Relaxed surfaces of V8B18Li7NaF2 (P3m1)

Miller indices refer to the conventional cell with roughly a = 3.0 Å, c = 46.2 Å. A slab's termination, or an adsorbate's site, needn't be the most stable one. Unless it was free, the lattice is the bulk crystal's, which may come from another functional.

A (10-17) slab (90 B, 10 F, 35 Li, 5 Na and 40 V atoms), relaxed in r2SCAN with the first 68 atoms held:
180
Lattice="2.9815 0 0 1.4908 49.4658 0 0 0 26.712" pbc="T T F"
V 2.982 2.33 11.165
B 2.982 7.175 11.217
Li 1.491 23.885 11.304
B 2.982 40.405 11.316
B 1.491 0.615 11.416
V 2.982 45.246 11.367
B 1.491 33.839 11.513
V 1.491 38.691 11.568
B 1.491 43.527 11.617
F 2.982 22.496 11.684
Li 2.982 32.068 11.742
B 2.982 36.967 11.816
B 1.491 6.86 12.018
Li 1.491 11.758 12.091
Li 1.491 21.143 12.077
B 2.982 0.3 12.217
V 2.982 5.136 12.266
B 2.982 9.987 12.321
Li 2.982 14.696 12.32
Li 2.982 28.771 12.297
B 2.982 43.213 12.418
B 1.491 3.423 12.518
V 2.982 48.047 12.467
Na 1.491 17.72 12.583
B 1.491 36.652 12.617
V 1.491 41.497 12.67
B 1.491 46.332 12.718
Li 2.982 25.685 12.935
V 2.982 34.959 12.877
B 2.982 39.776 12.919
B 1.491 9.673 13.122
B 1.491 33.21 13.115
B 2.982 3.108 13.319
F 1.491 24.284 13.31
V 2.982 7.925 13.361
B 2.982 46.018 13.52
V 1.491 1.386 13.568
B 1.491 6.231 13.621
Li 2.982 22.941 13.707
B 1.491 39.461 13.72
V 1.491 44.302 13.771
B 1.491 49.137 13.819
B 2.982 32.896 13.916
V 2.982 37.748 13.972
B 2.982 42.583 14.021
F 1.491 21.553 14.087
Li 1.491 31.125 14.146
B 1.491 36.024 14.22
B 2.982 5.917 14.422
Li 2.982 10.814 14.495
Li 2.982 20.199 14.48
B 2.982 48.823 14.621
V 1.491 4.193 14.67
B 1.491 9.044 14.725
Li 1.491 13.753 14.724
Li 1.491 27.827 14.701
B 1.491 42.269 14.822
B 2.982 2.479 14.922
V 1.491 47.104 14.87
Na 2.982 16.777 14.986
B 2.982 35.709 15.021
V 2.982 40.554 15.073
B 2.982 45.389 15.122
Li 1.491 24.741 15.339
V 1.491 34.016 15.281
B 1.491 38.832 15.322
B 2.982 8.73 15.526
B 2.982 32.267 15.519
Na 1.491 19.891 6.716
Li 2.982 16.724 7.33
B 2.982 2.065 7.472
Li 2.982 30.425 7.525
B 2.982 11.562 7.57
B 1.491 5.315 7.704
V 2.982 6.857 7.657
B 2.982 44.996 7.665
V 1.491 0.501 7.793
B 1.491 38.523 7.879
B 1.491 48.293 7.896
V 1.491 43.44 7.999
B 1.491 11.355 8.051
B 2.982 41.759 8.108
V 2.982 36.959 8.185
B 2.982 4.837 8.315
Li 2.982 27.424 8.334
B 1.491 35.354 8.371
B 2.982 47.809 8.472
B 1.491 8.09 8.717
V 2.982 9.792 8.72
B 1.491 41.274 8.682
V 1.491 3.194 8.751
F 1.491 26.151 8.76
V 1.491 46.164 8.915
B 2.982 34.869 9.032
B 2.982 1.529 9.063
Li 2.982 24.819 9.109
V 2.982 39.65 9.149
Li 1.491 33.114 9.265
B 2.982 44.471 9.263
F 1.491 23.469 9.442
B 1.491 37.958 9.47
B 2.982 7.779 9.588
Li 2.982 12.68 9.569
Li 2.982 22.2 9.556
Na 2.982 18.85 9.686
B 1.491 1.201 9.846
V 1.491 6.056 9.882
B 1.491 10.877 9.894
Li 1.491 15.715 9.909
Li 1.491 29.737 9.931
B 1.491 44.131 10.044
B 2.982 4.342 10.06
V 1.491 48.978 10.099
B 2.982 37.606 10.248
B 2.982 47.269 10.241
V 2.982 42.438 10.311
V 1.491 35.913 10.522
B 1.491 40.735 10.463
Li 1.491 26.63 10.646
B 2.982 10.622 10.723
B 2.982 34.17 10.663
B 1.491 4.04 10.892
V 1.491 8.835 10.981
F 2.982 25.266 11.029
B 1.491 46.954 11.084
F 2.982 23.393 15.621
B 1.491 2.138 15.747
V 1.491 6.983 15.749
V 2.982 0.44 15.926
B 2.982 5.268 16.024
Li 1.491 22.064 15.983
B 1.491 45.072 15.98
V 2.982 43.365 16.132
B 2.982 38.53 16.179
B 2.982 48.205 16.191
V 1.491 36.835 16.332
F 2.982 20.671 16.363
B 1.491 32.003 16.362
B 1.491 41.672 16.393
Li 2.982 30.189 16.516
B 2.982 35.136 16.588
B 1.491 4.938 16.84
Li 1.491 19.306 16.759
Li 1.491 9.796 16.892
B 1.491 47.868 16.97
V 2.982 3.206 17.069
B 2.982 8.077 17.158
Li 2.982 12.69 17.215
Li 2.982 26.923 17.239
B 2.982 41.333 17.174
V 2.982 46.173 17.307
B 1.491 34.818 17.363
B 1.491 1.554 17.472
V 1.491 39.639 17.506
Li 2.982 23.824 17.648
V 2.982 33.174 17.684
B 1.491 44.529 17.753
B 1.491 7.708 17.907
F 1.491 22.559 17.877
B 2.982 38.003 17.947
V 2.982 6.037 18.006
Na 1.491 15.731 18.04
B 2.982 1.122 18.125
B 1.491 31.51 18.136
Li 2.982 21.232 18.221
V 2.982 48.893 18.235
B 2.982 44.044 18.331
V 1.491 42.362 18.438
B 1.491 37.523 18.527
B 1.491 4.394 18.577
B 2.982 31.123 18.574
V 2.982 35.849 18.632
B 1.491 47.337 18.566
F 1.491 19.898 18.653
B 2.982 40.803 18.769
B 1.491 34.289 18.948
Li 1.491 29.485 18.96
B 2.982 4.162 19.054
Li 2.982 18.69 19.097
Li 2.982 8.675 19.272

A (10-16) slab (90 B, 10 F, 35 Li, 5 Na and 40 V atoms), relaxed in r2SCAN with the first 65 atoms held:
180
Lattice="2.9815 0 0 0 48.5818 0 0 0 26.9112" pbc="T T F"
B 1.491 46.672 11.344
V 1.491 9.167 11.438
F 0 22.814 11.489
V 1.491 41.84 11.534
B 1.491 4.354 11.635
B 1.491 36.999 11.721
B 0 7.488 11.781
Li 0 29.111 11.792
Li 1.491 21.482 11.949
B 0 40.133 11.868
V 0 2.647 11.969
V 0 35.321 12.065
B 0 46.398 12.159
B 1.491 0.946 12.305
Li 1.491 12.109 12.428
B 1.491 33.586 12.389
Li 0 15.055 12.511
V 1.491 44.697 12.495
B 1.491 7.214 12.597
Na 1.491 18.088 12.624
Li 0 26.06 12.582
B 0 10.352 12.745
B 1.491 39.859 12.684
B 0 42.992 12.83
V 0 5.504 12.93
F 1.491 24.68 13.025
V 0 38.16 13.02
B 0 0.672 13.12
B 0 33.311 13.205
B 1.491 3.805 13.267
B 1.491 36.45 13.353
Li 0 23.358 13.489
Li 1.491 31.554 13.522
V 1.491 47.549 13.455
B 1.491 10.078 13.561
B 1.491 42.718 13.646
B 0 45.849 13.791
V 0 8.343 13.885
F 1.491 21.991 13.937
V 0 41.017 13.981
B 0 3.531 14.082
B 1.491 6.665 14.229
Li 1.491 28.288 14.239
B 0 36.176 14.169
B 1.491 39.31 14.315
V 1.491 1.823 14.416
Li 0 20.658 14.396
V 1.491 34.497 14.512
B 1.491 45.574 14.607
B 0 0.123 14.752
B 0 32.763 14.837
Li 0 11.285 14.875
V 0 43.873 14.942
B 0 6.39 15.044
Li 1.491 14.232 14.958
Li 1.491 25.237 15.029
Na 0 17.265 15.071
B 0 39.036 15.131
B 1.491 9.529 15.192
B 1.491 42.169 15.277
V 1.491 4.681 15.377
F 0 23.856 15.472
V 1.491 37.337 15.467
B 1.491 48.43 15.568
B 1.491 32.488 15.652
Na 1.491 19.932 6.658
Li 0 16.676 7.315
Li 1.491 13.562 7.511
B 1.491 2.457 7.59
B 1.491 35.187 7.747
B 1.491 8.718 7.784
V 1.491 46.193 7.8
B 1.491 41.394 7.861
B 0 44.657 7.932
B 0 11.908 7.999
Li 0 27.422 7.995
B 0 2.226 8.068
V 0 7.18 8.179
B 0 34.955 8.188
V 0 39.857 8.265
B 1.491 5.503 8.374
F 1.491 26.223 8.381
B 1.491 11.566 8.46
B 1.491 38.173 8.463
B 1.491 44.207 8.561
V 1.491 0.631 8.711
Li 1.491 33.17 8.656
Li 0 24.898 8.847
B 0 47.498 8.784
B 0 5.114 9.047
V 0 9.895 8.979
B 0 37.784 9.135
V 0 42.594 9.081
F 1.491 23.612 9.241
Li 1.491 29.887 9.343
B 1.491 8.269 9.395
Li 0 22.345 9.403
V 1.491 3.499 9.531
B 1.491 40.945 9.478
Na 0 19.016 9.657
V 1.491 36.203 9.686
B 1.491 47.218 9.675
B 0 1.77 9.828
Li 1.491 15.855 9.889
B 0 34.404 9.892
Li 0 12.922 10.014
V 0 45.512 10.068
B 0 7.997 10.187
B 1.491 11.127 10.241
Li 1.491 26.831 10.281
B 0 40.658 10.276
B 1.491 43.8 10.332
V 1.491 6.31 10.533
V 1.491 38.977 10.622
B 1.491 1.495 10.666
F 0 25.514 10.713
B 1.491 34.143 10.742
B 0 4.636 10.796
B 0 37.31 10.897
V 0 48.363 11.026
B 0 10.888 11.081
Li 1.491 24.116 11.114
Li 0 32.391 11.076
B 0 43.537 11.177
B 0 2.978 15.728
B 0 35.646 15.818
Li 1.491 22.587 15.853
V 0 46.735 15.885
Li 0 30.755 16.028
B 0 9.248 16.055
B 0 41.882 16.119
B 1.491 45.02 16.246
V 1.491 7.519 16.279
F 0 21.165 16.261
V 1.491 40.199 16.381
B 1.491 2.706 16.573
B 0 5.847 16.638
Li 1.491 19.868 16.713
Li 0 27.533 16.72
B 1.491 35.391 16.661
B 0 38.522 16.724
V 0 1.001 16.84
V 0 33.715 16.911
B 0 44.744 17.082
B 1.491 47.878 17.235
B 1.491 31.98 17.309
B 1.491 5.544 17.433
Li 1.491 10.328 17.378
Li 0 13.345 17.381
V 1.491 43.014 17.386
Li 0 24.397 17.513
B 1.491 38.233 17.519
B 0 8.637 17.721
F 1.491 23.085 17.718
V 0 3.896 17.81
V 0 36.595 17.909
B 0 41.392 17.869
Li 0 21.829 18.11
B 0 47.598 18.124
Na 1.491 16.328 18.158
B 0 31.822 18.155
V 1.491 45.884 18.202
B 1.491 2.303 18.352
B 1.491 8.187 18.404
B 1.491 34.991 18.434
B 1.491 40.996 18.542
F 1.491 20.474 18.588
Li 1.491 30.057 18.568
V 0 6.602 18.673
V 0 39.322 18.741
B 0 44.286 18.84
B 0 1.853 18.979
B 1.491 5.054 19.045
V 1.491 0.317 19.111
Li 0 19.313 19.063
Li 1.491 26.917 19.112
B 0 34.552 19.061
B 1.491 37.782 19.136
V 1.491 33.001 19.176
B 1.491 44.06 19.322

A (10-11) slab (72 B, 8 F, 28 Li, 4 Na and 32 V atoms), relaxed in r2SCAN with the first 66 atoms held:
144
Lattice="2.9815 0 0 1.4908 46.1177 0 0 0 27.4007" pbc="T T F"
B 1.491 5.695 11.397
B 1.491 36.711 11.412
B 1.491 8.707 11.566
Li 2.982 24.317 11.58
B 1.491 39.724 11.581
B 1.491 11.725 11.735
B 1.491 42.735 11.75
B 1.491 45.744 11.919
Li 2.982 32.083 12.015
B 2.982 2.635 12.088
Na 1.491 19.007 12.144
V 2.982 35.184 12.189
B 2.982 5.647 12.257
B 2.982 8.659 12.426
F 1.491 23.117 12.374
V 2.982 38.175 12.357
V 2.982 41.185 12.525
B 2.982 11.677 12.595
Li 1.491 26.537 12.566
V 2.982 44.193 12.694
Li 2.982 16.052 12.84
V 1.491 1.08 12.863
V 1.491 4.089 13.031
B 1.491 33.598 12.962
B 1.491 36.615 13.131
V 1.491 7.099 13.2
Li 2.982 21.955 13.171
B 1.491 39.627 13.3
V 1.491 10.09 13.368
F 2.982 25.324 13.36
Li 1.491 13.19 13.542
B 1.491 42.639 13.469
Li 2.982 29.124 13.573
B 1.491 45.648 13.638
B 2.982 2.539 13.806
B 2.982 33.549 13.821
B 2.982 5.551 13.975
B 2.982 36.567 13.99
B 2.982 8.563 14.144
Li 1.491 24.173 14.158
B 2.982 39.579 14.159
B 2.982 11.58 14.313
B 2.982 42.591 14.328
B 2.982 45.6 14.497
Li 1.491 31.939 14.593
B 1.491 2.491 14.666
Na 2.982 18.862 14.722
B 1.491 5.503 14.835
V 1.491 35.039 14.767
V 1.491 38.03 14.935
B 1.491 8.515 15.004
F 2.982 22.973 14.952
Li 2.982 26.393 15.144
V 1.491 41.04 15.103
B 1.491 11.532 15.173
V 1.491 44.049 15.272
V 2.982 0.936 15.441
Li 1.491 15.908 15.418
B 2.982 33.453 15.54
V 2.982 3.945 15.609
Li 1.491 21.81 15.749
B 2.982 36.47 15.709
V 2.982 6.955 15.778
V 2.982 9.946 15.946
F 1.491 25.179 15.938
B 2.982 39.483 15.878
Li 1.491 26.646 7.737
B 1.491 33.939 8.067
B 1.491 36.933 8.211
Li 2.982 29.378 8.358
F 2.982 25.597 8.453
B 2.982 33.826 8.574
B 1.491 42.915 8.577
B 2.982 37.018 8.751
B 2.982 2.826 8.919
Na 2.982 19.095 8.96
B 2.982 42.882 9.092
B 2.982 8.787 9.225
Li 1.491 24.434 9.238
B 1.491 2.798 9.434
B 2.982 11.802 9.423
Li 1.491 32.185 9.47
V 1.491 35.356 9.665
B 1.491 8.651 9.753
B 1.491 11.844 9.941
V 1.491 38.267 9.914
F 2.982 23.297 9.972
Li 2.982 26.717 10.109
V 1.491 41.376 10.069
Li 1.491 16.209 10.187
V 1.491 44.283 10.232
V 2.982 1.273 10.405
B 2.982 33.713 10.36
V 2.982 4.18 10.575
Li 1.491 22.132 10.552
B 2.982 36.798 10.551
B 2.982 39.784 10.643
V 2.982 7.288 10.772
V 2.982 10.204 10.84
F 1.491 25.526 10.88
Li 1.491 29.314 10.95
B 2.982 42.785 10.887
Li 2.982 13.368 11.023
B 2.982 45.799 10.976
B 1.491 2.685 11.226
B 1.491 33.692 11.231
Li 2.982 13.017 16.136
Li 1.491 29.196 16.138
B 2.982 42.491 16.111
B 2.982 45.503 16.215
B 1.491 2.388 16.447
B 1.491 33.49 16.41
B 1.491 5.403 16.551
Li 2.982 24.098 16.583
B 1.491 36.409 16.656
B 1.491 39.433 16.741
B 1.491 8.399 16.763
B 1.491 11.426 16.907
B 1.491 42.438 17.024
V 2.982 34.865 17.122
B 1.491 45.454 17.083
Li 2.982 31.945 17.244
B 2.982 2.337 17.36
B 2.982 5.352 17.417
F 1.491 22.847 17.4
V 2.982 37.941 17.399
V 2.982 40.833 17.575
B 2.982 8.365 17.692
B 2.982 11.291 17.762
V 2.982 43.967 17.753
V 1.491 0.738 17.915
Na 1.491 18.721 17.961
V 1.491 3.868 18.086
Li 2.982 15.573 18.056
Li 2.982 21.86 18.141
V 1.491 6.752 18.25
V 1.491 9.851 18.322
B 1.491 39.317 18.535
Li 1.491 12.719 18.771
B 1.491 45.352 18.882
B 2.982 39.29 19.058
B 2.982 5.258 19.214
B 2.982 45.323 19.402
B 1.491 5.224 19.738

A (01-18) slab (90 B, 10 F, 35 Li, 5 Na and 40 V atoms), relaxed in r2SCAN with the first 60 atoms held:
180
Lattice="2.9815 0 0 0 50.4666 0 0 0 26.5944" pbc="T T F"
V 0 34.53 11.157
B 0 42.796 11.223
B 1.491 36.234 11.336
Na 0 16.973 11.487
B 1.491 5.799 11.783
B 0 49.704 11.897
V 0 7.503 11.962
F 0 24.198 12.019
B 1.491 43.148 12.008
V 1.491 0.963 12.066
B 1.491 9.261 12.117
B 0 36.586 12.122
B 0 2.695 12.233
F 1.491 21.786 12.158
V 0 44.877 12.176
V 1.491 38.32 12.287
B 1.491 46.602 12.345
Li 0 31.697 12.429
B 0 40.044 12.457
B 1.491 33.477 12.573
Li 1.491 28.728 12.817
B 0 9.614 12.902
B 1.491 3.047 13.018
Li 1.491 11.392 13.047
Li 0 25.968 13.112
B 0 46.955 13.13
V 0 4.77 13.188
B 1.491 40.396 13.243
Li 1.491 23.543 13.256
V 1.491 48.68 13.3
B 1.491 6.504 13.354
Li 0 21.12 13.4
B 0 33.829 13.359
V 0 42.127 13.409
Li 1.491 14.669 13.464
V 1.491 35.587 13.513
B 0 50.409 13.467
B 1.491 43.853 13.578
B 0 37.291 13.692
Na 1.491 18.029 13.843
B 0 6.856 14.139
B 1.491 0.294 14.253
V 1.491 8.56 14.318
V 0 2.02 14.422
F 1.491 25.255 14.375
B 0 44.205 14.364
B 0 10.318 14.473
F 0 22.843 14.514
B 1.491 37.643 14.478
V 1.491 45.934 14.532
B 1.491 3.751 14.589
V 0 39.377 14.643
B 0 47.659 14.701
Li 1.491 32.753 14.784
B 1.491 41.101 14.813
B 0 34.534 14.929
Li 0 29.785 15.173
B 1.491 10.671 15.258
B 0 4.104 15.374
Li 0 12.449 15.403
B 0 34.646 7.473
B 0 0.856 7.7
Li 0 29.795 7.688
V 1.491 36.214 7.726
V 0 42.956 7.655
B 1.491 44.521 7.662
F 1.491 19.918 7.78
B 0 37.905 7.761
Li 0 18.96 7.874
Li 1.491 26.776 7.936
B 1.491 31.486 7.998
B 1.491 1.106 8.147
Li 1.491 8.714 8.135
B 0 45.011 8.231
B 1.491 38.412 8.292
B 0 6.963 8.412
B 0 31.873 8.417
Li 1.491 12.214 8.548
Na 1.491 15.528 8.49
V 0 2.84 8.627
B 0 5.191 8.592
Li 0 24.145 8.642
B 1.491 4.411 8.655
B 1.491 41.724 8.741
V 1.491 46.613 8.73
V 1.491 33.587 8.771
V 0 39.971 8.807
B 0 48.268 8.767
Li 1.491 21.302 8.864
B 0 35.242 9.036
B 1.491 48.729 9.382
B 0 42.099 9.609
V 1.491 6.408 9.706
B 0 8.092 9.717
F 1.491 23.278 9.683
V 0 50.397 9.709
B 1.491 1.697 9.84
B 1.491 35.587 9.797
V 1.491 43.825 9.849
F 0 20.914 10.011
V 0 37.285 9.986
B 0 45.562 9.974
Li 1.491 30.66 10.098
B 1.491 38.986 10.065
B 0 32.474 10.15
Li 0 27.687 10.339
B 1.491 8.512 10.514
B 0 2.039 10.641
Li 0 10.252 10.625
Li 1.491 24.999 10.829
B 1.491 45.907 10.779
V 1.491 3.731 10.917
Li 0 13.582 10.913
B 0 39.343 10.88
B 0 5.405 11.017
Li 1.491 20.071 11.047
Li 0 22.526 10.978
B 1.491 32.788 10.965
V 1.491 41.059 11.034
V 0 47.635 10.966
B 1.491 49.355 11.079
Li 0 24.528 15.526
B 1.491 48.02 15.509
V 1.491 5.824 15.563
Li 1.491 27.008 15.567
B 0 41.461 15.647
V 0 49.736 15.628
B 0 7.55 15.707
Li 1.491 22.111 15.659
V 1.491 43.17 15.708
B 1.491 0.991 15.817
B 1.491 34.897 15.761
V 0 36.641 15.816
B 0 44.891 15.939
B 1.491 38.343 16.012
Li 0 15.687 16.107
B 1.491 7.892 16.516
B 0 1.334 16.622
V 0 9.583 16.626
F 0 26.067 16.559
V 1.491 3.067 16.745
B 1.491 45.243 16.746
B 1.491 11.331 16.835
Na 0 19.254 16.764
B 0 38.723 16.771
F 1.491 23.676 16.88
V 0 46.987 16.876
B 0 4.781 16.986
V 1.491 40.41 16.996
Li 0 33.95 17.182
B 1.491 48.649 17.202
B 1.491 35.669 17.359
B 0 42.044 17.405
Li 1.491 30.796 17.506
B 0 11.675 17.635
Li 1.491 25.603 17.678
B 1.491 5.143 17.848
V 0 6.888 17.767
B 0 49.101 17.828
V 1.491 0.285 17.866
Li 0 22.731 17.929
B 1.491 42.536 17.937
B 0 36.186 17.997
V 0 44.167 17.962
V 1.491 37.79 18.109
Li 1.491 13.311 18.151
B 1.491 8.404 18.291
B 0 39.362 18.332
B 0 1.885 18.364
B 1.491 45.852 18.452
Li 0 27.9 18.619
Li 1.491 16.757 18.654
B 0 8.88 18.83
F 1.491 26.951 18.804
B 1.491 2.371 18.935
V 0 3.934 18.946
V 1.491 10.55 18.904
B 0 46.126 18.898
B 0 11.868 19.315
Na 1.491 20.197 19.77

A (01-17) slab (90 B, 10 F, 35 Li, 5 Na and 40 V atoms), relaxed in r2SCAN with the first 65 atoms held:
180
Lattice="2.9815 0 0 -1.4908 49.4658 0 0 0 26.8316" pbc="T T F"
F 0 23.125 11.245
B 1.491 44.156 11.312
V 1.491 48.991 11.263
B 1.491 10.931 11.409
B 1.491 1.244 11.513
V 1.491 6.08 11.464
Li 0 12.701 11.639
B 0 7.804 11.712
B 1.491 37.91 11.914
Li 1.491 33.012 11.988
B 0 44.47 12.113
Li 0 15.954 12.211
Li 0 30.029 12.234
B 0 34.783 12.217
V 0 39.635 12.162
B 0 1.558 12.314
Li 0 24.828 12.426
Li 1.491 27.257 12.397
B 1.491 41.348 12.414
V 1.491 46.189 12.363
B 1.491 8.118 12.513
Li 1.491 22.401 12.454
V 1.491 3.273 12.566
B 0 47.905 12.614
Na 0 19.293 12.75
B 0 4.995 12.814
V 0 9.812 12.773
B 1.491 11.56 13.011
B 1.491 35.097 13.018
B 0 41.663 13.215
V 0 36.846 13.256
B 1.491 48.219 13.415
B 1.491 38.539 13.516
V 1.491 43.384 13.464
B 1.491 5.31 13.615
F 1.491 24.069 13.649
F 0 26.485 13.625
V 1.491 0.468 13.667
B 0 45.099 13.715
B 0 11.875 13.812
B 0 2.187 13.917
V 0 7.023 13.868
Li 1.491 13.645 14.042
B 1.491 8.747 14.115
B 0 38.854 14.318
Li 0 33.955 14.391
B 1.491 45.414 14.516
Li 1.491 16.898 14.615
Li 1.491 30.972 14.638
B 1.491 35.726 14.621
V 1.491 40.578 14.565
B 1.491 2.502 14.718
Li 1.491 25.771 14.83
Li 0 28.2 14.801
B 0 42.292 14.817
V 0 47.133 14.766
B 0 9.062 14.917
Li 0 23.344 14.858
V 0 4.217 14.969
B 1.491 48.848 15.018
B 1.491 5.939 15.218
V 1.491 10.755 15.176
Na 1.491 20.236 15.153
B 0 12.503 15.415
B 0 36.041 15.422
Li 1.491 19.275 6.623
Na 0 16.078 6.937
Li 0 28.398 7.516
B 0 33.235 7.507
B 1.491 49.252 7.571
V 1.491 44.463 7.747
B 1.491 6.253 7.771
Li 0 21.91 7.788
B 1.491 39.612 7.785
B 0 46.003 7.804
V 1.491 1.344 7.892
Li 1.491 25.585 7.897
B 0 3.02 7.995
B 1.491 33.421 7.965
V 0 7.812 8.078
B 0 39.884 8.245
B 1.491 9.414 8.265
B 1.491 46.482 8.409
B 1.491 3.505 8.568
V 0 35.072 8.63
B 1.491 36.677 8.736
V 1.491 41.499 8.804
B 0 43.214 8.795
V 0 48.121 8.848
B 0 9.9 8.926
F 0 24.89 8.949
V 0 5.124 9.036
F 1.491 22.266 9.02
B 0 0.321 9.163
Li 1.491 11.619 9.15
B 1.491 6.815 9.364
B 0 37.069 9.392
Li 0 32.091 9.462
Li 1.491 14.915 9.75
Na 1.491 18.207 9.662
B 1.491 43.532 9.673
B 1.491 33.899 9.775
V 1.491 38.704 9.795
B 1.491 0.652 9.945
Li 1.491 23.93 10.007
Li 1.491 29.11 9.952
B 0 40.416 9.988
V 0 45.257 9.978
B 0 7.166 10.142
Li 0 26.401 10.136
V 0 2.336 10.202
Li 0 21.501 10.176
B 1.491 46.977 10.158
B 1.491 4.038 10.349
V 1.491 8.859 10.422
B 0 10.605 10.555
B 0 34.169 10.608
B 1.491 40.728 10.808
V 1.491 35.938 10.915
B 0 47.279 10.99
B 0 37.605 11.099
V 0 42.458 11.076
B 0 4.364 11.189
F 1.491 25.602 11.26
B 1.491 42.613 15.626
F 1.491 27.533 15.656
V 1.491 37.802 15.667
V 0 44.321 15.849
B 0 49.182 15.845
B 0 39.496 15.913
V 0 1.415 16.026
F 0 24.799 15.969
B 0 6.245 16.072
B 1.491 46.053 16.125
V 1.491 7.936 16.226
B 1.491 3.109 16.288
B 1.491 12.77 16.258
Li 0 14.576 16.412
B 0 9.637 16.483
B 1.491 39.814 16.728
Li 1.491 34.966 16.798
V 0 41.531 16.944
B 0 46.37 16.948
B 0 36.683 17.042
B 0 3.447 17.068
Li 1.491 24.496 17.142
Li 0 32.006 17.098
Li 0 17.735 17.234
V 1.491 48.117 17.168
B 1.491 9.95 17.258
B 1.491 43.249 17.259
V 1.491 5.139 17.395
Li 1.491 28.242 17.376
B 1.491 0.297 17.572
V 0 11.596 17.581
B 0 6.769 17.843
B 1.491 37.061 17.804
V 0 38.733 17.923
B 1.491 13.286 18.02
B 0 43.566 18.138
V 1.491 45.284 18.12
B 0 0.73 18.223
V 1.491 2.421 18.335
Na 0 20.983 18.268
F 0 27.95 18.273
B 1.491 7.246 18.424
V 0 8.922 18.526
B 0 13.642 18.467
B 1.491 40.283 18.503
F 1.491 25.387 18.644
B 0 3.976 18.665
B 0 46.912 18.681
B 1.491 10.483 18.843
Li 1.491 15.293 18.937
Li 0 26.308 18.92
B 0 40.74 19.099
Li 0 36.122 19.18
V 1.491 42.304 19.178
B 1.491 47.159 19.153
Li 1.491 18.271 19.779

A (10-16) slab (90 B, 10 F, 35 Li, 5 Na and 40 V atoms), relaxed in r2SCAN with the first 67 atoms held:
180
Lattice="2.9815 0 0 0 48.5818 0 0 0 26.9716" pbc="T T F"
B 1.491 43.378 11.259
V 1.491 5.873 11.353
F 0 19.52 11.404
V 1.491 38.547 11.449
B 1.491 1.061 11.55
B 1.491 33.705 11.637
B 0 4.195 11.697
Li 0 25.817 11.707
B 0 36.84 11.783
Li 1.491 18.188 11.864
V 0 47.935 11.884
V 0 32.027 11.98
B 0 43.104 12.075
B 1.491 46.234 12.22
Li 1.491 8.815 12.343
B 1.491 30.292 12.305
Li 0 11.762 12.426
V 1.491 41.403 12.41
B 1.491 3.92 12.512
Na 1.491 14.795 12.539
Li 0 22.767 12.497
B 1.491 36.565 12.599
B 0 7.059 12.66
B 0 39.699 12.745
V 0 2.21 12.845
F 1.491 21.386 12.94
V 0 34.866 12.935
B 0 45.96 13.036
B 0 30.018 13.12
B 1.491 0.512 13.182
B 1.491 33.157 13.268
Li 0 20.065 13.404
Li 1.491 28.26 13.437
V 1.491 44.255 13.37
B 1.491 6.784 13.476
B 1.491 39.424 13.561
B 0 42.555 13.706
V 0 5.05 13.801
F 1.491 18.697 13.852
V 0 37.723 13.897
B 0 0.237 13.998
B 1.491 3.371 14.144
B 0 32.882 14.084
Li 1.491 24.994 14.154
B 1.491 36.016 14.23
Li 0 17.365 14.312
V 1.491 47.112 14.331
V 1.491 31.204 14.427
B 1.491 42.281 14.522
B 0 45.411 14.667
Li 0 7.992 14.79
B 0 29.469 14.752
Li 1.491 10.938 14.874
Li 1.491 21.943 14.944
V 0 40.58 14.858
B 0 3.097 14.96
Na 0 13.971 14.986
B 0 35.742 15.046
B 1.491 6.235 15.107
B 1.491 38.875 15.192
V 1.491 1.387 15.292
F 0 20.563 15.388
V 1.491 34.043 15.383
B 1.491 45.136 15.483
B 1.491 29.194 15.567
B 0 48.27 15.629
B 0 32.333 15.715
Na 1.491 16.621 6.568
Li 0 13.374 7.229
Li 1.491 10.263 7.428
B 1.491 5.413 7.7
B 1.491 31.896 7.661
V 1.491 42.938 7.717
B 1.491 38.108 7.775
B 0 41.403 7.844
B 0 8.607 7.914
Li 0 24.13 7.913
V 0 3.872 8.099
B 0 31.664 8.103
V 0 36.569 8.181
B 0 47.512 8.196
B 1.491 2.203 8.282
F 1.491 22.931 8.298
B 1.491 8.263 8.372
B 1.491 34.886 8.378
B 1.491 40.944 8.469
Li 1.491 29.88 8.572
V 1.491 46.015 8.587
B 0 44.229 8.694
Li 0 21.605 8.763
B 0 1.757 8.884
V 0 6.591 8.891
V 0 39.313 8.988
B 0 34.494 9.05
F 1.491 20.317 9.154
B 1.491 4.965 9.311
Li 0 19.05 9.311
Li 1.491 26.593 9.259
V 1.491 0.171 9.428
B 1.491 37.661 9.393
Na 0 15.72 9.571
V 1.491 32.912 9.601
B 1.491 43.949 9.593
Li 1.491 12.558 9.803
B 0 31.113 9.807
B 0 47.064 9.816
Li 0 9.624 9.928
V 0 42.25 9.979
B 0 4.691 10.101
B 1.491 7.827 10.153
Li 1.491 23.536 10.196
B 0 37.37 10.19
B 1.491 40.517 10.241
V 1.491 3.008 10.446
V 1.491 35.688 10.538
F 0 22.22 10.628
B 1.491 46.766 10.613
B 0 1.327 10.684
B 1.491 30.85 10.658
B 0 34.019 10.812
V 0 45.072 10.923
B 0 7.591 10.995
Li 1.491 20.821 11.029
Li 0 29.098 10.991
B 0 40.249 11.086
Li 1.491 19.294 15.769
V 0 43.43 15.812
Li 0 27.461 15.942
B 0 5.948 15.971
B 0 38.59 16.033
V 1.491 4.215 16.195
F 0 17.872 16.177
B 1.491 41.734 16.191
V 1.491 36.908 16.297
B 1.491 47.988 16.494
B 0 2.54 16.558
Li 1.491 16.575 16.629
Li 0 24.24 16.635
B 1.491 32.094 16.57
B 0 35.227 16.639
V 0 46.299 16.727
V 0 30.418 16.825
B 0 41.453 17.04
B 1.491 44.621 17.078
B 1.491 28.685 17.225
Li 1.491 7.019 17.299
Li 0 10.047 17.298
V 1.491 39.727 17.288
B 1.491 2.227 17.351
Li 0 21.105 17.434
B 1.491 34.937 17.433
B 0 5.327 17.638
F 1.491 19.792 17.635
V 0 0.555 17.749
V 0 33.298 17.816
B 0 38.099 17.781
B 0 44.35 17.867
Li 0 18.535 18.025
Na 1.491 13.033 18.073
B 0 28.528 18.072
B 1.491 4.873 18.323
B 1.491 31.696 18.344
V 1.491 42.693 18.298
B 1.491 47.546 18.298
F 1.491 17.18 18.503
Li 1.491 26.761 18.481
B 1.491 37.697 18.456
V 0 3.284 18.588
V 0 36.027 18.655
B 0 40.952 18.793
B 0 47.097 18.898
B 1.491 1.74 18.966
Li 0 16.019 18.977
Li 1.491 23.626 19.03
B 0 31.257 18.973
B 1.491 34.482 19.047
V 1.491 29.708 19.091
V 1.491 45.431 19.083
B 1.491 40.717 19.26
B 0 43.889 19.476
